Relaxed structures from a DFT study of these cases:
- MoO2Cl2 adsorbed on a full inhibitor layer of acetic acid (bound by AcOH → C2H3O2* + ½ H2; 7.6 per nm²) on bare Ru(0001)
- the reaction MoO2Cl2 → MoO2Cl* + Cl* at a full inhibitor layer of acetic acid (bound by AcOH → C2H3O2* + ½ H2; 7.6 per nm²) on bare Ru(0001)
- the reaction [C2H3O2]* + MoO2Cl2 → Cl* + [C2H3O2]MoO2Cl* at a full inhibitor layer of acetic acid (bound by AcOH → C2H3O2* + ½ H2; 7.6 per nm²) on bare Ru(0001)
- the reaction MoO2Cl2 → MoOCl2* + O* at a full inhibitor layer of acetic acid (bound by AcOH → C2H3O2* + ½ H2; 7.6 per nm²) on bare Ru(0001)
- MoO2Cl2 adsorbed on a full inhibitor layer of acetic acid (bound by AcOH → C2H3O2* + ½ H2; 7.6 per nm²), less one molecule per cell, on bare Ru(0001)
- the reaction [C2H3O2]* + MoO2Cl2 → Cl* + [C2H3O2]MoO2Cl* at a full inhibitor layer of acetic acid (bound by AcOH → C2H3O2* + ½ H2; 7.6 per nm²), less one molecule per cell, on bare Ru(0001)
- the reaction MoO2Cl2 → MoO2Cl* + Cl* at a full inhibitor layer of acetic acid (bound by AcOH → C2H3O2* + ½ H2; 7.6 per nm²), less one molecule per cell, on bare Ru(0001)
- the reaction MoO2Cl2 → MoOCl2* + O* at a full inhibitor layer of acetic acid (bound by AcOH → C2H3O2* + ½ H2; 7.6 per nm²), less one molecule per cell, on bare Ru(0001)

They can include metastable forms and reference structures, such as a clean host or a free molecule. Learned potentials proposed many of the starting structures, and made any amorphous part.

A slab (C24Cl2H36MoO26Ru100), relaxed in r2SCAN+rVV10 with the first 50 atoms held:
189
Lattice="13.485 0 0 -6.7425 11.6784 0 0 0 30" pbc="T T F"
Ru 0 1.557 6
Ru 2.697 1.557 6
Ru 5.394 1.557 6
Ru 8.091 1.557 6
Ru 10.788 1.557 6
Ru -1.349 3.893 6
Ru 1.348 3.893 6
Ru 4.045 3.893 6
Ru 6.742 3.893 6
Ru 9.439 3.893 6
Ru -2.697 6.229 6
Ru 0 6.229 6
Ru 2.697 6.229 6
Ru 5.394 6.229 6
Ru 8.091 6.229 6
Ru -4.046 8.564 6
Ru -1.349 8.564 6
Ru 1.348 8.564 6
Ru 4.045 8.564 6
Ru 6.742 8.564 6
Ru -5.394 10.9 6
Ru -2.697 10.9 6
Ru 0 10.9 6
Ru 2.697 10.9 6
Ru 5.394 10.9 6
Ru 1.348 0.779 8.126
Ru 4.045 0.779 8.126
Ru 6.742 0.779 8.126
Ru 9.439 0.779 8.126
Ru 12.136 0.779 8.126
Ru 0 3.114 8.126
Ru 2.697 3.114 8.126
Ru 5.394 3.114 8.126
Ru 8.091 3.114 8.126
Ru 10.788 3.114 8.126
Ru -1.349 5.45 8.126
Ru 1.348 5.45 8.126
Ru 4.045 5.45 8.126
Ru 6.742 5.45 8.126
Ru 9.439 5.45 8.126
Ru -2.697 7.786 8.126
Ru 0 7.786 8.126
Ru 2.697 7.786 8.126
Ru 5.394 7.786 8.126
Ru 8.091 7.786 8.126
Ru -4.046 10.121 8.126
Ru -1.349 10.121 8.126
Ru 1.348 10.121 8.126
Ru 4.045 10.121 8.126
Ru 6.742 10.121 8.126
Ru 0.001 1.561 10.25
Ru -2.697 6.227 10.244
Ru 2.692 6.225 10.247
Ru 8.081 6.224 10.239
Ru -4.045 8.56 10.248
Ru 2.696 1.557 10.256
Ru 5.395 1.552 10.251
Ru 8.094 1.559 10.252
Ru 10.793 1.56 10.256
Ru -1.35 3.893 10.257
Ru 1.347 3.894 10.254
Ru 4.044 3.89 10.254
Ru 6.743 3.89 10.254
Ru 9.439 3.888 10.252
Ru -0.004 6.233 10.255
Ru 5.389 6.225 10.256
Ru -1.341 8.568 10.253
Ru 1.354 8.568 10.254
Ru 4.053 8.562 10.256
Ru 6.744 8.566 10.259
Ru -5.399 10.898 10.254
Ru -2.701 10.894 10.25
Ru 0.001 10.905 10.253
Ru 2.697 10.904 10.26
Ru 5.396 10.905 10.255
Ru 1.353 0.745 12.293
Ru 4.062 0.781 12.286
Ru 6.778 0.769 12.29
Ru 9.482 0.805 12.305
Ru 12.133 0.787 12.292
Ru 0.018 3.112 12.296
Ru 2.661 3.12 12.299
Ru 5.387 3.068 12.292
Ru 8.093 3.117 12.276
Ru 10.781 3.16 12.295
Ru -1.372 5.443 12.292
Ru 4.04 5.444 12.293
Ru 6.693 5.411 12.304
Ru 1.333 5.48 12.289
Ru 9.384 5.478 12.28
Ru 8.118 7.735 12.287
Ru -2.655 7.818 12.287
Ru 0.034 7.779 12.297
Ru 2.73 7.803 12.285
Ru 5.43 7.786 12.294
Ru -4.072 10.129 12.292
Ru -1.357 10.119 12.29
Ru 1.332 10.148 12.296
Ru 4.034 10.105 12.297
Ru 6.725 10.095 12.297
O 1.409 0.531 14.344
O 6.968 0.654 14.349
O 11.986 0.814 14.338
O 4.169 0.896 14.349
O 4.155 5.45 14.341
O 1.264 5.665 14.339
Cl 8.76 6.584 14.347
O -2.446 8.043 14.33
O 2.862 7.968 14.337
O -1.435 10.031 14.347
O 9.744 0.909 14.377
O 5.301 2.824 14.351
O 0.189 3.108 14.35
O 2.434 3.14 14.364
O 10.703 3.473 14.365
O 6.383 5.212 14.354
O -1.567 5.354 14.358
O 0.183 7.624 14.359
O 5.702 7.852 14.367
O 3.91 9.946 14.379
O 6.684 9.857 14.364
O -4.187 10.283 14.356
O 1.243 10.338 14.366
C 10.881 0.922 14.931
C 4.762 1.842 14.928
C 1.307 3.151 14.934
C -2.283 4.49 14.928
C 5.267 5.312 14.926
C 0.743 6.651 14.931
C 6.301 8.805 14.942
C -1.978 9.045 14.923
C 3.364 8.954 14.936
C -4.775 11.243 14.93
C 0.773 11.359 14.936
C 10.943 1.086 16.422
C 4.826 1.801 16.426
C 1.288 3.199 16.432
C -2.601 4.695 16.381
C 5.231 5.274 16.424
C 0.768 6.629 16.428
C 6.621 8.654 16.395
C 3.315 8.914 16.435
C -2.057 9.049 16.417
C -4.808 11.255 16.429
C 0.873 11.423 16.431
H 7.671 8.359 16.473
H 9.848 4.398 16.553
H -2.464 5.744 16.641
H 11.856 1.617 16.685
H 4.617 4.433 16.742
H -2.944 8.508 16.744
H 1.905 11.249 16.727
H 2.674 0.294 16.786
H 7.294 0.717 16.791
H 4.909 0.77 16.765
H 10.068 1.626 16.777
H 1.318 2.178 16.816
H 3.907 2.229 16.833
H 5.67 2.391 16.777
H 0.373 3.672 16.782
H 2.155 3.745 16.802
H 6.231 5.197 16.846
H -0.101 6.072 16.785
H 1.671 6.131 16.778
H 4.744 6.178 16.788
H 0.713 7.636 16.831
H 3.554 7.91 16.781
H -1.184 8.531 16.818
H 2.297 9.135 16.751
H -2.068 10.069 16.798
H -4.574 10.278 16.838
H -5.793 11.583 16.761
H 10.974 0.101 16.893
H 6.026 7.872 16.854
H 3.997 9.636 16.875
H 6.493 9.597 16.922
H 0.253 10.64 16.872
H -1.96 4.074 17.008
O 9.084 7.273 18.101
H 7.227 2.536 18.652
H 8.895 1.907 18.888
O 7.879 4.983 19.165
C 8.132 2.59 19.254
C 8.646 3.981 19.282
Mo 9.552 6.345 19.439
O 9.889 4.231 19.451
Cl -1.658 6.643 19.499
H 7.876 2.302 20.277
O 8.987 7.045 20.86

A slab (C24Cl2H36MoO26Ru100, net moment 0.6 μB), relaxed in r2SCAN+rVV10 with the first 50 atoms held:
189
Lattice="13.485 0 0 -6.7425 11.6784 0 0 0 30" pbc="T T F"
Ru 0 1.557 6
Ru 2.697 1.557 6
Ru 5.394 1.557 6
Ru 8.091 1.557 6
Ru 10.788 1.557 6
Ru -1.349 3.893 6
Ru 1.348 3.893 6
Ru 4.045 3.893 6
Ru 6.742 3.893 6
Ru 9.439 3.893 6
Ru -2.697 6.229 6
Ru 0 6.229 6
Ru 2.697 6.229 6
Ru 5.394 6.229 6
Ru 8.091 6.229 6
Ru -4.046 8.564 6
Ru -1.349 8.564 6
Ru 1.348 8.564 6
Ru 4.045 8.564 6
Ru 6.742 8.564 6
Ru -5.394 10.9 6
Ru -2.697 10.9 6
Ru 0 10.9 6
Ru 2.697 10.9 6
Ru 5.394 10.9 6
Ru 1.348 0.779 8.126
Ru 4.045 0.779 8.126
Ru 6.742 0.779 8.126
Ru 9.439 0.779 8.126
Ru 12.136 0.779 8.126
Ru 0 3.114 8.126
Ru 2.697 3.114 8.126
Ru 5.394 3.114 8.126
Ru 8.091 3.114 8.126
Ru 10.788 3.114 8.126
Ru -1.349 5.45 8.126
Ru 1.348 5.45 8.126
Ru 4.045 5.45 8.126
Ru 6.742 5.45 8.126
Ru 9.439 5.45 8.126
Ru -2.697 7.786 8.126
Ru 0 7.786 8.126
Ru 2.697 7.786 8.126
Ru 5.394 7.786 8.126
Ru 8.091 7.786 8.126
Ru -4.046 10.121 8.126
Ru -1.349 10.121 8.126
Ru 1.348 10.121 8.126
Ru 4.045 10.121 8.126
Ru 6.742 10.121 8.126
Ru 0.002 1.561 10.243
Ru -2.701 6.226 10.239
Ru -0.005 6.23 10.248
Ru 2.689 6.224 10.237
Ru 8.077 6.219 10.237
Ru -4.044 8.564 10.236
Ru -1.34 8.569 10.247
Ru 1.353 8.566 10.244
Ru 6.737 8.57 10.246
Ru -5.399 10.897 10.25
Ru -2.699 10.895 10.248
Ru 5.396 10.905 10.249
Ru 2.698 1.555 10.253
Ru 5.402 1.551 10.262
Ru 8.092 1.566 10.285
Ru 10.786 1.563 10.263
Ru -1.353 3.89 10.254
Ru 1.35 3.893 10.251
Ru 4.049 3.883 10.251
Ru 6.75 3.889 10.277
Ru 9.436 3.883 10.273
Ru 5.393 6.225 10.253
Ru 4.051 8.563 10.25
Ru 0 10.909 10.255
Ru 2.699 10.912 10.259
Ru 1.354 0.741 12.285
Ru 6.774 0.75 12.321
Ru 4.061 0.776 12.285
Ru 9.487 0.796 12.33
Ru 12.137 0.785 12.281
Ru 0.025 3.11 12.285
Ru 2.666 3.116 12.299
Ru 5.384 3.064 12.305
Ru 10.803 3.151 12.313
Ru -1.375 5.446 12.276
Ru 4.028 5.444 12.263
Ru 6.675 5.431 12.325
Ru 1.33 5.476 12.285
Ru 9.393 5.495 12.279
Ru -2.659 7.811 12.269
Ru 0.033 7.773 12.287
Ru 2.727 7.798 12.276
Ru 5.427 7.789 12.288
Ru 8.114 7.751 12.258
Ru -4.072 10.126 12.287
Ru -1.363 10.11 12.291
Ru 1.34 10.134 12.273
Ru 4.034 10.101 12.288
Ru 6.724 10.093 12.291
Ru 8.103 3.13 12.362
O 1.403 0.52 14.331
O 12.024 0.754 14.312
O 4.153 0.871 14.342
O 0.199 3.077 14.332
O -1.516 5.362 14.326
O 4.042 5.443 14.284
O 1.26 5.657 14.339
Cl 8.683 6.678 14.289
O 0.186 7.622 14.345
O 2.876 7.946 14.331
O -2.458 7.984 14.306
O 1.245 10.213 14.316
O 6.918 0.497 14.404
O 9.78 0.815 14.422
O 5.287 2.798 14.371
O 2.44 3.107 14.373
O 10.894 3.4 14.392
O 6.268 5.263 14.388
O 5.691 7.854 14.365
O 6.687 9.85 14.364
O 3.923 9.921 14.359
O -1.472 9.98 14.353
O -4.197 10.271 14.355
O 8.167 3.322 14.494
C 10.931 0.733 14.94
C 4.723 1.823 14.937
C 1.31 3.053 14.93
C -2.035 4.391 14.938
C 5.128 5.29 14.913
C 0.767 6.662 14.919
C 6.322 8.787 14.935
C 3.4 8.921 14.928
C -2.017 8.987 14.916
C 0.653 11.136 14.936
C -4.789 11.229 14.925
C 8.258 3.491 15.7
H 7.62 1.552 16.176
O 8.565 4.656 16.238
C 11.076 0.616 16.43
C 4.722 1.8 16.435
C 1.254 2.982 16.427
C -1.968 4.449 16.431
C 4.994 5.151 16.395
C 0.864 6.701 16.415
H 7.773 8.385 16.4
C 6.703 8.603 16.372
C 3.429 8.87 16.426
C -2.151 8.969 16.405
C 0.543 10.941 16.422
C -4.854 11.247 16.421
H 3.994 4.793 16.635
H 0.362 9.887 16.615
H 5.184 11.648 16.643
C 8.082 2.384 16.679
H 0.322 2.519 16.742
H -0.938 4.287 16.739
H 1.786 6.221 16.738
H -3.089 8.492 16.679
H -5.858 11.536 16.729
H 2.576 0.325 16.793
H 4.522 0.797 16.801
H 11.296 1.601 16.846
H 5.669 2.157 16.82
H 2.089 2.414 16.82
H 3.955 2.481 16.798
H 1.312 3.995 16.831
H 5.747 4.48 16.795
H -2.266 5.445 16.767
H 0.014 6.172 16.845
H 0.837 7.728 16.769
H 3.615 7.85 16.755
H 6.175 7.768 16.822
H -1.353 8.355 16.828
H 2.457 9.174 16.81
H 4.182 9.542 16.825
H -2.087 9.972 16.819
H -4.582 10.286 16.846
H -0.26 11.535 16.847
H 10.179 0.222 16.899
H 10.894 3.692 16.891
H 5.141 6.118 16.875
H 6.533 9.511 16.947
H 1.48 11.225 16.903
H 9.068 2.097 17.045
H 7.508 2.709 17.55
Mo 8.568 5.435 18.043
O 9.324 6.959 17.956
O 6.985 5.503 18.657
Cl 9.773 3.999 19.38

A slab (C24Cl2H36MoO26Ru100), relaxed in r2SCAN+rVV10 with the first 50 atoms held:
189
Lattice="13.485 0 0 -6.7425 11.6784 0 0 0 30" pbc="T T F"
Ru 0 1.557 6
Ru 2.697 1.557 6
Ru 5.394 1.557 6
Ru 8.091 1.557 6
Ru 10.788 1.557 6
Ru -1.349 3.893 6
Ru 1.348 3.893 6
Ru 4.045 3.893 6
Ru 6.742 3.893 6
Ru 9.439 3.893 6
Ru -2.697 6.229 6
Ru 0 6.229 6
Ru 2.697 6.229 6
Ru 5.394 6.229 6
Ru 8.091 6.229 6
Ru -4.046 8.564 6
Ru -1.349 8.564 6
Ru 1.348 8.564 6
Ru 4.045 8.564 6
Ru 6.742 8.564 6
Ru -5.394 10.9 6
Ru -2.697 10.9 6
Ru 0 10.9 6
Ru 2.697 10.9 6
Ru 5.394 10.9 6
Ru 1.348 0.779 8.126
Ru 4.045 0.779 8.126
Ru 6.742 0.779 8.126
Ru 9.439 0.779 8.126
Ru 12.136 0.779 8.126
Ru 0 3.114 8.126
Ru 2.697 3.114 8.126
Ru 5.394 3.114 8.126
Ru 8.091 3.114 8.126
Ru 10.788 3.114 8.126
Ru -1.349 5.45 8.126
Ru 1.348 5.45 8.126
Ru 4.045 5.45 8.126
Ru 6.742 5.45 8.126
Ru 9.439 5.45 8.126
Ru -2.697 7.786 8.126
Ru 0 7.786 8.126
Ru 2.697 7.786 8.126
Ru 5.394 7.786 8.126
Ru 8.091 7.786 8.126
Ru -4.046 10.121 8.126
Ru -1.349 10.121 8.126
Ru 1.348 10.121 8.126
Ru 4.045 10.121 8.126
Ru 6.742 10.121 8.126
Ru 2.708 1.564 10.247
Ru -2.703 6.221 10.241
Ru 8.083 6.225 10.25
Ru -4.041 8.558 10.236
Ru -1.346 8.565 10.249
Ru 1.357 8.563 10.245
Ru -5.392 10.896 10.244
Ru 5.401 1.548 10.262
Ru -0.005 1.564 10.257
Ru 8.077 1.56 10.264
Ru 10.796 1.557 10.26
Ru -1.348 3.89 10.255
Ru 1.349 3.898 10.256
Ru 4.049 3.897 10.251
Ru 6.748 3.891 10.264
Ru 9.439 3.878 10.264
Ru -0.001 6.225 10.253
Ru 2.694 6.237 10.26
Ru 5.385 6.229 10.259
Ru 4.048 8.571 10.269
Ru 6.744 8.562 10.252
Ru -2.7 10.895 10.254
Ru -0.001 10.899 10.261
Ru 2.704 10.899 10.257
Ru 5.39 10.906 10.251
Ru 6.755 0.73 12.327
Ru 1.377 0.768 12.281
Ru 4.058 0.777 12.29
Ru 9.438 0.817 12.297
Ru 12.154 0.859 12.328
Ru 0.037 3.099 12.306
Ru 2.682 3.129 12.283
Ru 5.391 3.071 12.295
Ru 8.093 3.129 12.321
Ru 10.837 3.109 12.308
Ru -1.376 5.437 12.288
Ru 6.685 5.443 12.31
Ru 9.4 5.441 12.287
Ru 1.339 5.487 12.309
Ru 4.041 5.457 12.283
Ru -2.694 7.776 12.269
Ru 0.017 7.77 12.276
Ru 2.745 7.839 12.315
Ru 5.431 7.785 12.322
Ru 8.077 7.796 12.271
Ru -4.095 10.133 12.288
Ru -1.389 10.082 12.306
Ru 1.355 10.126 12.275
Ru 4.003 10.106 12.334
Ru 6.802 10.091 12.284
O 5.451 10.893 13.435
O 9.41 1.003 14.332
O 5.341 2.796 14.347
O 2.53 3.14 14.33
O -1.455 5.265 14.346
O 9.196 5.349 14.329
O 4.117 5.437 14.322
O 0.098 7.634 14.315
O 7.989 7.834 14.304
O -2.689 7.868 14.298
O 1.222 10.17 14.303
O 6.825 0.408 14.427
O 1.332 0.543 14.355
O 4.162 0.893 14.354
O 0.294 3.074 14.37
O 11.031 3.263 14.376
O 8.164 3.354 14.394
O 6.35 5.344 14.405
O 1.266 5.723 14.398
O 5.758 7.977 14.444
O 2.948 8.095 14.385
O -1.615 9.836 14.373
O -4.314 10.276 14.365
C 4.827 1.8 14.926
C 1.424 3.079 14.933
C -1.875 4.236 14.941
C 8.643 4.387 14.936
C 5.204 5.267 14.935
C 0.642 6.679 14.933
C -2.224 8.867 14.91
C 0.596 11.057 14.943
C -4.808 11.281 14.95
C 6.91 7.841 14.955
C 10.048 0.978 15.388
C 3.375 8.614 15.434
O 11.287 0.644 15.46
O 3.749 9.844 15.512
H 3.162 6.724 16.347
C 5.045 1.685 16.407
C 1.481 3.036 16.427
C -1.685 4.179 16.424
C 8.617 4.485 16.433
C 5.086 4.952 16.398
C 0.471 6.73 16.423
C 7.091 7.608 16.425
C -2.423 8.857 16.397
O 6.433 10.171 16.437
C 0.483 10.77 16.413
C -4.647 11.382 16.434
H 8.363 1.696 16.481
H 7.309 6.552 16.548
H -0.287 10.01 16.522
H 3.066 0.159 16.617
H 6.047 2.042 16.64
H 5.765 4.145 16.643
H -0.642 4.372 16.644
H 4.064 4.646 16.612
H -0.57 6.495 16.632
C 3.395 7.738 16.646
H -3.377 8.377 16.611
H 4.949 0.648 16.714
C 9.351 1.294 16.678
H 2.357 2.477 16.741
H 8.939 5.473 16.749
H 0.587 2.583 16.848
H 11.545 3.2 16.818
H 1.587 4.057 16.798
H 7.624 4.265 16.814
H 0.662 7.742 16.773
H 7.95 8.176 16.774
H -2.403 9.862 16.807
H 1.417 10.34 16.772
Mo 5.008 10.918 16.799
H 1.322 0.327 16.872
H 9.294 3.752 16.855
H -2.275 4.958 16.907
H 1.112 6.027 16.946
H -1.638 8.266 16.867
H -4.663 10.399 16.892
H 4.329 2.292 16.957
H 5.336 5.811 17.014
H 6.225 7.878 17.015
H 0.213 11.636 17.006
H 4.367 7.788 17.127
H 9.26 0.389 17.287
H 9.961 1.975 17.267
H 2.687 8.103 17.388
Cl 12.506 0.986 18.201
Cl 3.952 10.07 18.697

A slab (C24Cl2H36MoO26Ru100), relaxed in r2SCAN+rVV10 with the first 50 atoms held:
189
Lattice="13.485 0 0 -6.7425 11.6784 0 0 0 30" pbc="T T F"
Ru 0 1.557 6
Ru 2.697 1.557 6
Ru 5.394 1.557 6
Ru 8.091 1.557 6
Ru 10.788 1.557 6
Ru -1.349 3.893 6
Ru 1.348 3.893 6
Ru 4.045 3.893 6
Ru 6.742 3.893 6
Ru 9.439 3.893 6
Ru -2.697 6.229 6
Ru 0 6.229 6
Ru 2.697 6.229 6
Ru 5.394 6.229 6
Ru 8.091 6.229 6
Ru -4.046 8.564 6
Ru -1.349 8.564 6
Ru 1.348 8.564 6
Ru 4.045 8.564 6
Ru 6.742 8.564 6
Ru -5.394 10.9 6
Ru -2.697 10.9 6
Ru 0 10.9 6
Ru 2.697 10.9 6
Ru 5.394 10.9 6
Ru 1.348 0.779 8.126
Ru 4.045 0.779 8.126
Ru 6.742 0.779 8.126
Ru 9.439 0.779 8.126
Ru 12.136 0.779 8.126
Ru 0 3.114 8.126
Ru 2.697 3.114 8.126
Ru 5.394 3.114 8.126
Ru 8.091 3.114 8.126
Ru 10.788 3.114 8.126
Ru -1.349 5.45 8.126
Ru 1.348 5.45 8.126
Ru 4.045 5.45 8.126
Ru 6.742 5.45 8.126
Ru 9.439 5.45 8.126
Ru -2.697 7.786 8.126
Ru 0 7.786 8.126
Ru 2.697 7.786 8.126
Ru 5.394 7.786 8.126
Ru 8.091 7.786 8.126
Ru -4.046 10.121 8.126
Ru -1.349 10.121 8.126
Ru 1.348 10.121 8.126
Ru 4.045 10.121 8.126
Ru 6.742 10.121 8.126
Ru 2.71 1.567 10.249
Ru -2.703 6.223 10.245
Ru 8.086 6.223 10.247
Ru -4.039 8.56 10.235
Ru -1.346 8.566 10.25
Ru 1.354 8.563 10.241
Ru 6.745 8.566 10.247
Ru -5.391 10.895 10.241
Ru 5.401 1.549 10.263
Ru -0.007 1.565 10.253
Ru 8.081 1.556 10.266
Ru 10.792 1.555 10.263
Ru -1.348 3.892 10.254
Ru 1.349 3.898 10.259
Ru 4.048 3.896 10.252
Ru 6.749 3.888 10.261
Ru 9.441 3.88 10.264
Ru -0.002 6.226 10.255
Ru 2.691 6.23 10.26
Ru 5.386 6.225 10.253
Ru 4.051 8.575 10.264
Ru -2.702 10.897 10.255
Ru -0.006 10.901 10.26
Ru 2.71 10.9 10.273
Ru 5.385 10.908 10.253
Ru 6.76 0.743 12.324
Ru 1.373 0.771 12.271
Ru 4.059 0.782 12.294
Ru 9.445 0.816 12.311
Ru 12.153 0.86 12.324
Ru 0.03 3.1 12.303
Ru 2.678 3.133 12.294
Ru 5.39 3.076 12.296
Ru 8.099 3.123 12.314
Ru 10.836 3.115 12.309
Ru -1.375 5.44 12.289
Ru 6.686 5.443 12.301
Ru 9.401 5.439 12.295
Ru 1.338 5.489 12.314
Ru 4.04 5.457 12.281
Ru -2.694 7.782 12.272
Ru 0.018 7.775 12.28
Ru 2.741 7.811 12.287
Ru 5.442 7.775 12.3
Ru 8.086 7.791 12.262
Ru -4.102 10.134 12.289
Ru -1.394 10.087 12.306
Ru 1.329 10.133 12.272
Ru 6.79 10.102 12.281
Ru 3.979 10.062 12.393
O 5.453 10.93 13.45
O 3.351 8.883 14.136
O 1.316 0.562 14.337
O 9.753 0.874 14.348
O -1.459 5.285 14.348
O 9.173 5.328 14.347
O 4.119 5.483 14.328
O 0.13 7.67 14.333
O 8.017 7.805 14.299
O -2.679 7.883 14.305
O 1.186 10.202 14.312
O 6.867 0.483 14.426
O 4.162 0.91 14.364
O 5.317 2.831 14.351
O 0.264 3.087 14.364
O 2.501 3.147 14.355
O 8.15 3.331 14.374
O 11.019 3.286 14.374
O 6.352 5.388 14.39
O 1.287 5.755 14.416
O 5.791 8.028 14.404
O -1.627 9.863 14.372
O -4.351 10.281 14.375
C 4.796 1.84 14.933
C 1.386 3.081 14.941
C -1.91 4.269 14.943
C 8.564 4.386 14.931
C 5.215 5.352 14.939
C 6.94 7.95 14.93
C -2.23 8.892 14.913
C 0.588 11.11 14.948
C -4.855 11.29 14.942
C 0.652 6.705 14.953
C 3.566 9.033 15.377
C 10.128 1.073 15.507
H 3.098 6.989 15.769
O 3.959 10.149 15.82
O 11.343 0.861 15.913
H 8.187 1.718 16.092
C 3.336 7.901 16.307
C 4.96 1.774 16.424
C 1.401 3.016 16.438
C -1.78 4.239 16.434
C 8.339 4.562 16.405
C 5.13 5.153 16.423
C 0.467 6.731 16.442
C 7.091 8.114 16.406
C -2.445 8.896 16.398
C 0.446 10.833 16.414
C -4.766 11.397 16.431
H -0.252 10.005 16.506
C 9.146 1.511 16.552
H 7.901 5.543 16.559
H -0.549 6.405 16.646
H -3.414 8.444 16.603
H 7.391 9.143 16.584
H 2.876 0.292 16.652
H 5.97 2.086 16.682
H 5.652 4.239 16.681
H -0.73 4.322 16.69
H 4.089 5.082 16.728
H 1.122 0.252 16.832
H 4.792 0.762 16.782
H 2.262 2.451 16.777
H 0.488 2.566 16.822
H 7.679 3.797 16.797
H 1.496 4.031 16.829
H 7.886 7.472 16.777
H 0.566 7.751 16.807
H -2.402 9.905 16.799
H 1.398 10.496 16.822
H 4.262 2.454 16.911
H 11.328 3.314 16.858
H 9.28 4.531 16.946
H -2.288 5.104 16.863
H 4.228 7.764 16.914
H -1.681 8.288 16.882
H -4.671 10.428 16.907
H 6.823 0.001 16.982
H 5.617 5.966 16.956
H 1.168 6.081 16.959
H 6.168 7.958 16.954
H 2.551 8.184 17.005
H 9.537 2.382 17.068
H 9.034 0.745 17.326
Mo 4.697 11.234 17.456
O 6.156 10.509 17.749
Cl 11.607 1.391 18.899
Cl 3.142 10.231 18.859
